Crystal record: Zn3Ga3Sb2AsS3 (Cm)

Zn3Ga3Sb2AsS3 was derived from ZnGaAsS (R3m; itself a constructed crystal) by replacing 66.7% of the As by Sb in an ordered pattern.

Method
r2SCAN: meta-GGA DFT (our DFT code), gave the structure
HSE06: hybrid DFT (VASP), at the r2SCAN geometry
PBEsol: plane-wave DFT (our DFT code), relaxed for itself

Computing times, on virtual CPUs of a shared AMD EPYC server
Method | k-points | One run
r2SCAN (our DFT code) | 4×4×4 | 2.1 min on 1 CPU
PBEsol (our DFT code) | 4×4×4 | 54 s on 1 CPU
SCAN+rVV10 (VASP) | 4×4×4 | not given
r2SCAN+D3(BJ)-ATM (our DFT code) | 4×4×4 | 73 s on 1 CPU
HSE06 (VASP) | 2×3×3 | not given
One run is the wall time to compute the 12-atom cell from scratch, at fixed geometry with those k-points, plus any analysis of its bands, orbitals and charges, which differs between methods.

Spin-orbit coupling is left out of the properties listed below, though the crystal holds Sb. The formation energy's elemental references include the S8 molecule.

Structure
data_Zn3Ga3Sb2AsS3
_symmetry_space_group_name_H-M 'Cm'
_symmetry_Int_Tables_number 8
_cell_length_a 7.024
_cell_length_b 12.169
_cell_length_c 6.954
_cell_angle_alpha 90
_cell_angle_beta 109.61
_cell_angle_gamma 90
loop_
_atom_site_label
_atom_site_fract_x
_atom_site_fract_y
_atom_site_fract_z
S1 0.0408 0.3363 0.1231
S2 0.0422 0 0.124
Zn1 0.1719 0.1669 0.0164
Zn2 0.6651 0 0.9959
Ga1 0.1533 0.3422 0.4808
Ga2 0.1752 0 0.4828
Sb1 0.0405 0.1677 0.6211
As1 0.5388 0 0.6177

Stability
At 0 K, r2SCAN finds no imaginary vibration at the zone centre.

Properties
Property | Method and value
Band gap (eV) | r2SCAN gives 0.65, HSE06 gives 1.06, PBEsol gives 0.12
Formation energy (eV/atom) | r2SCAN gives −0.554, PBEsol gives −0.413
Volume per atom (Å³) | r2SCAN gives 23.33, PBEsol gives 22.98
Bulk modulus (GPa) | PBEsol gives 62
Harmonic-mean electron mass (m_e) | r2SCAN gives 0.149
Harmonic-mean hole mass (m_e) | r2SCAN gives 0.17

In r2SCAN the gap is direct in this ordered cell; the valence edge is mainly Sb p, As p and Ga p; the conduction edge is mainly Zn s and S s.